Relaxed surfaces of NiSi (Pm-3m)

Miller indices refer to the conventional cell with roughly a = 2.8 Å. A slab's termination, or an adsorbate's site, needn't be the most stable one. Unless it was free, the lattice is the bulk crystal's, which may come from another functional.

A (211) slab (16 Ni and 16 Si atoms), relaxed in r2SCAN with the first 16 atoms held:
32
Lattice="3.9592 4.849 0 -3.9592 4.849 0 0 0 21.9804" pbc="T T F"
Si 0 4.288 5.8
Si 0 9.137 5.8
Ni 0 1.864 6.108
Ni 0 6.713 6.108
Si -1.98 2.843 6.663
Si 1.98 2.843 6.663
Ni -1.98 5.211 6.932
Ni 1.98 5.211 6.932
Si 0 0.866 8.138
Si 0 5.715 8.138
Ni 0 3.326 8.244
Ni 0 8.175 8.244
Si -1.98 4.225 9.095
Si 1.98 4.225 9.095
Ni -1.98 6.674 9.06
Ni 1.98 6.674 9.06
Si 0.005 2.235 10.389
Ni -0.007 4.637 10.423
Si 0.005 7.084 10.388
Ni -0.006 9.487 10.421
Ni -1.962 3.131 11.239
Ni 1.996 3.133 11.238
Si -2.003 5.595 11.344
Si 1.956 5.595 11.344
Ni -0.041 1.244 12.557
Ni -0.04 6.093 12.558
Si -0.036 3.612 12.83
Si -0.036 8.461 12.825
Ni -2.021 4.593 13.373
Ni 1.94 4.593 13.373
Si -2.019 7.017 13.683
Si 1.939 7.017 13.684

A (110) slab (4 Ni and 4 Si atoms), relaxed in RPBE:
8
Lattice="2.8576 0 0 0 4.0412 0 0 0 20.0418" pbc="T T F"
Si 1.429 2.021 6.923
Ni 0 0 7.134
Si 1.429 0 9.004
Ni 0 2.021 9.055
Ni 0 0 10.987
Si 1.429 2.021 11.038
Ni 0 2.021 12.908
Si 1.429 0 13.118

A (110) slab with H added as an adsorbate (1 H, 16 Ni and 16 Si atoms), relaxed in RPBE with the first 16 atoms held:
33
Lattice="5.7151 4.0412 0 -5.7151 4.0412 0 0 0 20.0418" pbc="T T F"
Si -1.429 2.021 5.673
Si 1.429 2.021 5.673
Si -1.429 6.062 5.673
Si 1.429 6.062 5.673
Ni 0 0 5.884
Ni -2.858 4.041 5.884
Ni 0 4.041 5.884
Ni 2.858 4.041 5.884
Ni -2.858 2.021 7.805
Ni 0 2.021 7.805
Ni 2.858 2.021 7.805
Si -4.286 4.041 7.754
Si -1.429 4.041 7.754
Si 1.429 4.041 7.754
Si 4.286 4.041 7.754
Ni 0 6.062 7.805
Ni -2.827 4.031 9.735
Ni 5.685 4.031 9.735
Si -1.42 2.016 9.78
Si 1.429 2.003 9.777
Ni 0.022 4.031 9.791
Ni 2.836 4.031 9.791
Si -1.437 6.057 9.78
Si 1.429 6.11 9.768
Ni -2.815 2.036 11.67
Ni 0.003 2.008 11.662
Ni -2.86 6.049 11.662
Ni -0.042 6.078 11.67
Si -4.286 4.011 11.841
Si 1.429 4.21 11.784
Si -1.453 4.066 11.889
Si 4.311 4.066 11.889
H 1.429 2.854 12.7

A (110) slab with H added as an adsorbate (1 H, 16 Ni and 16 Si atoms), relaxed in RPBE with the first 16 atoms held:
33
Lattice="5.7151 4.0412 0 -5.7151 4.0412 0 0 0 20.0418" pbc="T T F"
Si -1.429 2.021 5.673
Si 1.429 2.021 5.673
Si -1.429 6.062 5.673
Si 1.429 6.062 5.673
Ni 0 0 5.884
Ni -2.858 4.041 5.884
Ni 0 4.041 5.884
Ni 2.858 4.041 5.884
Ni -2.858 2.021 7.805
Ni 0 2.021 7.805
Ni 2.858 2.021 7.805
Si -4.286 4.041 7.754
Si -1.429 4.041 7.754
Si 1.429 4.041 7.754
Si 4.286 4.041 7.754
Ni 0 6.062 7.805
Ni -2.794 4.042 9.679
Ni 5.651 4.042 9.678
Si -1.429 2.022 9.826
Si 1.429 2.01 9.756
Ni 0.015 4.042 9.781
Ni 2.842 4.042 9.781
Si -1.429 6.063 9.826
Si 1.429 6.074 9.756
Ni 0.073 1.977 11.656
Ni 2.785 1.977 11.656
Ni 0.073 6.108 11.656
Ni 2.785 6.108 11.656
Si -1.453 4.042 11.851
Si 1.429 4.043 11.916
Si 4.311 4.042 11.851
Si -4.286 4.043 12.355
H -4.286 4.043 13.869

A (110) slab (16 Ni and 16 Si atoms), relaxed in RPBE with the first 16 atoms held:
32
Lattice="5.7151 4.0412 0 -5.7151 4.0412 0 0 0 20.0418" pbc="T T F"
Si -1.429 2.021 5.673
Si 1.429 2.021 5.673
Si -1.429 6.062 5.673
Si 1.429 6.062 5.673
Ni 0 0 5.884
Ni -2.858 4.041 5.884
Ni 0 4.041 5.884
Ni 2.858 4.041 5.884
Ni -2.858 2.021 7.805
Ni 0 2.021 7.805
Ni 2.858 2.021 7.805
Si -4.286 4.041 7.754
Si -1.429 4.041 7.754
Si 1.429 4.041 7.754
Si 4.286 4.041 7.754
Ni 0 6.062 7.805
Ni -5.715 4.041 9.734
Ni -2.858 4.041 9.734
Ni -0.006 4.041 9.736
Ni 2.863 4.041 9.735
Si -1.429 2.02 9.792
Si 1.429 2.022 9.79
Si -1.429 6.061 9.792
Si 1.429 6.06 9.79
Ni 0.004 2.019 11.666
Ni 2.853 2.019 11.666
Ni 0.005 6.063 11.666
Ni 2.853 6.063 11.666
Si -4.286 4.041 11.864
Si -1.426 4.041 11.867
Si 1.429 4.041 11.857
Si 4.284 4.041 11.867

A (100) slab with H2O added as an adsorbate (2 H, 24 Ni, 1 O and 24 Si atoms), relaxed in r2SCAN with the first 27 atoms held:
51
Lattice="2.7995 5.5991 0 -5.5991 5.5991 0 0 0 25.1782" pbc="T T F"
Ni -0.014 0.887 6.535
Ni -2.814 6.486 6.535
Ni -0.014 6.486 6.535
Si -1.414 2.56 6.729
Si -4.214 4.812 6.729
Si -1.414 4.812 6.729
Si 1.385 4.812 6.729
Si -4.214 8.16 6.729
Si -1.414 8.16 6.729
Ni -0.014 2.34 8.721
Ni -2.814 5.033 8.721
Ni -0.014 5.033 8.721
Ni -2.814 7.939 8.721
Ni -0.014 7.939 8.721
Ni -2.814 10.632 8.721
Si -4.214 6.486 9.918
Si -1.414 6.486 9.918
Si 1.385 6.486 9.918
Si -1.414 3.686 9.984
Si 1.385 3.686 9.984
Si -1.414 9.285 9.984
Ni -0.014 2.286 11.354
Ni -2.814 5.086 11.354
Ni -0.014 5.086 11.354
Ni -2.814 7.885 11.354
Ni -0.014 7.885 11.354
Ni -2.814 10.685 11.354
Si -4.214 6.486 12.732
Si -1.414 6.486 12.729
Si 1.385 6.486 12.73
Si -1.415 3.685 12.788
Si 1.385 3.688 12.787
Si -1.414 9.286 12.789
Ni -0.013 2.239 13.986
Ni -2.814 5.137 13.983
Ni -0.016 5.134 13.985
Ni -2.815 7.837 13.983
Ni -0.015 7.834 13.984
Ni -2.814 10.736 13.984
Si -1.411 2.015 15.981
Si -4.213 5.366 15.996
Si -1.416 5.362 15.978
Si 1.386 5.363 15.979
Si -4.213 7.616 15.986
Si -1.417 7.613 15.984
Ni -2.815 3.687 16.159
Ni -0.015 3.691 16.182
Ni -2.813 9.29 16.168
H -3.305 4.826 18.814
O -3.854 5.569 19.092
H -4.696 5.159 19.314

A (100) slab with H2O added as an adsorbate (2 H, 24 Ni, 1 O and 24 Si atoms), relaxed in r2SCAN with the first 27 atoms held:
51
Lattice="2.7995 5.5991 0 -5.5991 5.5991 0 0 0 25.1782" pbc="T T F"
Ni -0.014 0.887 6.535
Ni -2.814 6.486 6.535
Ni -0.014 6.486 6.535
Si -1.414 2.56 6.729
Si -4.214 4.812 6.729
Si -1.414 4.812 6.729
Si 1.385 4.812 6.729
Si -4.214 8.16 6.729
Si -1.414 8.16 6.729
Ni -0.014 2.34 8.721
Ni -2.814 5.033 8.721
Ni -0.014 5.033 8.721
Ni -2.814 7.939 8.721
Ni -0.014 7.939 8.721
Ni -2.814 10.632 8.721
Si -4.214 6.486 9.918
Si -1.414 6.486 9.918
Si 1.385 6.486 9.918
Si -1.414 3.686 9.984
Si 1.385 3.686 9.984
Si -1.414 9.285 9.984
Ni -0.014 2.286 11.354
Ni -2.814 5.086 11.354
Ni -0.014 5.086 11.354
Ni -2.814 7.885 11.354
Ni -0.014 7.885 11.354
Ni -2.814 10.685 11.354
Si -4.205 6.487 12.733
Si -1.409 6.483 12.74
Si 1.371 6.479 12.723
Si -1.419 3.692 12.797
Si 1.372 3.674 12.779
Si -1.396 9.295 12.79
Ni -0.024 2.209 13.989
Ni -2.815 5.15 14.024
Ni -0.005 5.114 14.002
Ni -0.013 7.834 13.995
Ni -2.808 7.86 13.987
Ni -2.821 10.708 13.959
Si -4.175 7.543 15.928
Si -1.443 7.624 15.937
Si -1.433 1.896 16.012
Si -4.298 5.242 15.977
Si 1.447 5.22 15.953
Si -1.374 5.353 16.045
Ni -0.066 3.602 16.147
Ni -2.739 3.655 16.161
Ni -2.836 9.174 16.698
H 1.508 3.455 18.897
O -3.125 9.081 18.902
H -2.853 8.199 19.177

A (100) slab with H2O added as an adsorbate (2 H, 24 Ni, 1 O and 24 Si atoms), relaxed in r2SCAN with the first 27 atoms held:
51
Lattice="2.7995 5.5991 0 -5.5991 5.5991 0 0 0 25.1782" pbc="T T F"
Ni -0.014 0.887 6.535
Ni -2.814 6.486 6.535
Ni -0.014 6.486 6.535
Si -1.414 2.56 6.729
Si -4.214 4.812 6.729
Si -1.414 4.812 6.729
Si 1.385 4.812 6.729
Si -4.214 8.16 6.729
Si -1.414 8.16 6.729
Ni -0.014 2.34 8.721
Ni -2.814 5.033 8.721
Ni -0.014 5.033 8.721
Ni -2.814 7.939 8.721
Ni -0.014 7.939 8.721
Ni -2.814 10.632 8.721
Si -4.214 6.486 9.918
Si -1.414 6.486 9.918
Si 1.385 6.486 9.918
Si -1.414 3.686 9.984
Si 1.385 3.686 9.984
Si -1.414 9.285 9.984
Ni -0.014 2.286 11.354
Ni -2.814 5.086 11.354
Ni -0.014 5.086 11.354
Ni -2.814 7.885 11.354
Ni -0.014 7.885 11.354
Ni -2.814 10.685 11.354
Si -4.215 6.486 12.709
Si -1.42 6.457 12.739
Si 1.391 6.513 12.741
Si -1.416 3.686 12.829
Si 1.4 3.697 12.776
Si -1.428 9.277 12.779
Ni 0.036 2.251 13.982
Ni -2.864 5.126 13.982
Ni 0.026 5.142 13.983
Ni -2.821 7.818 13.982
Ni -0.056 7.826 13.982
Ni -2.809 10.754 13.985
Si -1.375 2.204 15.934
Si -1.458 5.171 15.931
Si 1.481 5.513 15.998
Si -1.518 7.463 16.001
Si -4.175 7.596 16.026
Ni -3.063 3.616 16.082
Ni 0.226 3.76 16.098
Si -4.258 5.38 16.057
Ni -2.817 9.288 16.153
H -2.319 10.434 18.848
O -4.578 5.587 19.115
H -3.74 5.188 19.371

A (100) slab with NH3 added as an adsorbate (3 H, 1 N, 24 Ni and 24 Si atoms), relaxed in r2SCAN with the first 27 atoms held:
52
Lattice="2.7995 5.5991 0 -5.5991 5.5991 0 0 0 25.1782" pbc="T T F"
Ni -0.014 0.887 6.535
Ni -2.814 6.486 6.535
Ni -0.014 6.486 6.535
Si -1.414 2.56 6.729
Si -4.214 4.812 6.729
Si -1.414 4.812 6.729
Si 1.385 4.812 6.729
Si -4.214 8.16 6.729
Si -1.414 8.16 6.729
Ni -0.014 2.34 8.721
Ni -2.814 5.033 8.721
Ni -0.014 5.033 8.721
Ni -2.814 7.939 8.721
Ni -0.014 7.939 8.721
Ni -2.814 10.632 8.721
Si -4.214 6.486 9.918
Si -1.414 6.486 9.918
Si 1.385 6.486 9.918
Si -1.414 3.686 9.984
Si 1.385 3.686 9.984
Si -1.414 9.285 9.984
Ni -0.014 2.286 11.354
Ni -2.814 5.086 11.354
Ni -0.014 5.086 11.354
Ni -2.814 7.885 11.354
Ni -0.014 7.885 11.354
Ni -2.814 10.685 11.354
Si -4.212 6.527 12.74
Si -1.406 6.458 12.742
Si 1.374 6.501 12.715
Si -1.433 3.701 12.814
Si 1.398 3.652 12.813
Si -1.411 9.276 12.764
Ni -0.062 2.25 13.957
Ni 0.04 5.13 13.982
Ni -2.87 5.15 13.99
Ni -2.748 7.836 13.987
Ni -0.042 7.836 13.997
Ni -2.803 10.748 13.971
Si -1.415 5.13 15.936
Si -4.259 5.462 15.889
Si -1.37 2.269 15.955
Ni 0.329 3.714 16.023
Si 1.499 5.551 15.951
Si -1.518 7.455 16.029
Ni -3.094 3.651 16.109
Ni -2.798 9.299 16.181
Si -4.112 7.609 16.629
N -4.204 7.236 18.612
H 0.466 1.294 18.843
H -3.521 6.526 18.868
H -4.02 8.095 19.121

A (100) slab with NH3 added as an adsorbate (3 H, 1 N, 24 Ni and 24 Si atoms), relaxed in r2SCAN with the first 27 atoms held:
52
Lattice="2.7995 5.5991 0 -5.5991 5.5991 0 0 0 25.1782" pbc="T T F"
Ni -0.014 0.887 6.535
Ni -2.814 6.486 6.535
Ni -0.014 6.486 6.535
Si -1.414 2.56 6.729
Si -4.214 4.812 6.729
Si -1.414 4.812 6.729
Si 1.385 4.812 6.729
Si -4.214 8.16 6.729
Si -1.414 8.16 6.729
Ni -0.014 2.34 8.721
Ni -2.814 5.033 8.721
Ni -0.014 5.033 8.721
Ni -2.814 7.939 8.721
Ni -0.014 7.939 8.721
Ni -2.814 10.632 8.721
Si -4.214 6.486 9.918
Si -1.414 6.486 9.918
Si 1.385 6.486 9.918
Si -1.414 3.686 9.984
Si 1.385 3.686 9.984
Si -1.414 9.285 9.984
Ni -0.014 2.286 11.354
Ni -2.814 5.086 11.354
Ni -0.014 5.086 11.354
Ni -2.814 7.885 11.354
Ni -0.014 7.885 11.354
Ni -2.814 10.685 11.354
Si -1.43 6.464 12.708
Si 1.411 6.488 12.74
Si -1.426 3.676 12.773
Si 1.406 3.687 12.793
Si -4.22 6.482 12.761
Si -1.419 9.299 12.788
Ni -0.015 5.102 13.943
Ni -0.021 2.268 14.033
Ni -2.802 5.092 14.015
Ni -2.789 7.811 13.982
Ni -0.032 7.798 13.967
Ni -2.814 10.721 14.043
Si -1.417 1.77 15.888
Si -4.203 7.501 15.889
Si -1.318 5.066 15.96
Si 1.271 5.059 15.972
Si -1.42 7.353 15.964
Si -4.15 5.235 16.083
Ni -2.861 3.476 16.159
Ni -2.702 9.137 16.164
Ni -0.069 3.348 16.729
N -0.056 3.092 18.768
H -0.052 2.111 19.023
H -0.879 3.52 19.173
H 0.768 3.524 19.168

A (100) slab (24 Ni and 24 Si atoms), relaxed in r2SCAN with the first 27 atoms held:
48
Lattice="2.7995 5.5991 0 -5.5991 5.5991 0 0 0 25.1782" pbc="T T F"
Ni -0.014 0.887 6.535
Ni -2.814 6.486 6.535
Ni -0.014 6.486 6.535
Si -1.414 2.56 6.729
Si -4.214 4.812 6.729
Si -1.414 4.812 6.729
Si 1.385 4.812 6.729
Si -4.214 8.16 6.729
Si -1.414 8.16 6.729
Ni -0.014 2.34 8.721
Ni -2.814 5.033 8.721
Ni -0.014 5.033 8.721
Ni -2.814 7.939 8.721
Ni -0.014 7.939 8.721
Ni -2.814 10.632 8.721
Si -4.214 6.486 9.918
Si -1.414 6.486 9.918
Si 1.385 6.486 9.918
Si -1.414 3.686 9.984
Si 1.385 3.686 9.984
Si -1.414 9.285 9.984
Ni -0.014 2.286 11.354
Ni -2.814 5.086 11.354
Ni -0.014 5.086 11.354
Ni -2.814 7.885 11.354
Ni -0.014 7.885 11.354
Ni -2.814 10.685 11.354
Si -4.214 6.485 12.73
Si -1.414 6.486 12.73
Si 1.385 6.484 12.729
Si -1.414 3.686 12.787
Si 1.384 3.686 12.789
Si -1.414 9.286 12.789
Ni -0.016 2.236 13.986
Ni -2.811 5.135 13.985
Ni -0.016 5.135 13.987
Ni -2.815 7.836 13.984
Ni -0.012 7.836 13.985
Ni -2.815 10.734 13.985
Si -1.414 2.011 15.983
Si -4.214 5.358 15.979
Si -1.412 5.364 15.985
Si 1.383 5.358 15.983
Si -4.215 7.612 15.98
Si -1.412 7.616 15.979
Ni -2.807 3.688 16.178
Ni -0.018 3.685 16.18
Ni -2.817 9.285 16.176
